Crystal record: Mg4Ag6InHg (P21/m)

Mg4Ag6InHg was built from Mg2Ag3In (P-3m1; itself a constructed crystal) by making a 2 + 2 superlattice of In and Hg (10-10) planes ({211} on the underlying cubic axes).

Method
Structure relaxed by r2SCAN in our DFT code. Relaxed separately: PBEsol (our DFT code) and the machine-learned potential MACE-MPA-0.

Computing times, on virtual CPUs of a shared Intel Xeon server
Method | k-points | One run
r2SCAN (our DFT code) | 7×6×2 | 3.3 min on 4 CPUs
r2SCAN (VASP) | 7×6×2 | not given
PBEsol (our DFT code) | 7×6×2 | 3.8 min on 2 CPUs
HSE06 (our DFT code) | 7×6×2 | 4.2 min on 16 CPUs
MACE-MPA-0 | n/a | 1.1 s on 1 CPU
One run is the wall time to compute the 24-atom cell from scratch, at fixed geometry with those k-points, plus any analysis of its bands, orbitals and charges, which differs between methods.

The density of states is a broadened average over interpolated bands, and can be 20% or more from the value at the Fermi level itself.

Structure
The crystal is monoclinic (P21/m). Its primitive cell in POSCAR format:
Mg4Ag6InHg
1.0
4.6888 0 0
0 5.7887 -0.0134
0 -0.0375 16.2521
Mg Ag Hg In
8 12 2 2
Direct
0.5 0.8128 0.0831
0.5 0.8285 0.5836
0 0.8214 0.332
0 0.8256 0.8355
0 0.1872 0.1669
0 0.1715 0.6664
0.5 0.1744 0.4145
0.5 0.1786 0.918
0 0.9998 0.0018
0 0 0.4988
0.5 0.0002 0.2482
0.5 0 0.7512
0.5 0.3059 0.0831
0.5 0.32 0.5834
0 0.3143 0.3341
0 0.3178 0.8332
0 0.6941 0.1669
0 0.68 0.6666
0.5 0.6822 0.4168
0.5 0.6857 0.9159
0 0.4998 0.0013
0.5 0.5002 0.2487
0 0.5 0.4994
0.5 0.5 0.7506

Stability
At 0 K, MACE-MPA-0 finds no imaginary vibration in a supercell of 48 atoms.

Properties
Property | Method and value
Formation energy (eV/atom) | r2SCAN gives −0.154, PBEsol gives −0.201, MACE-MPA-0 gives −0.171
Volume per atom (Å³) | r2SCAN gives 18.38, PBEsol gives 17.96, MACE-MPA-0 gives 18.89
Bulk modulus (GPa) | MACE-MPA-0 gives 62
Density of states within 0.4 eV of E_F (states/eV per atom) | r2SCAN gives 0.24, PBEsol gives 0.24

It has no band gap in r2SCAN. It has none in HSE06 either.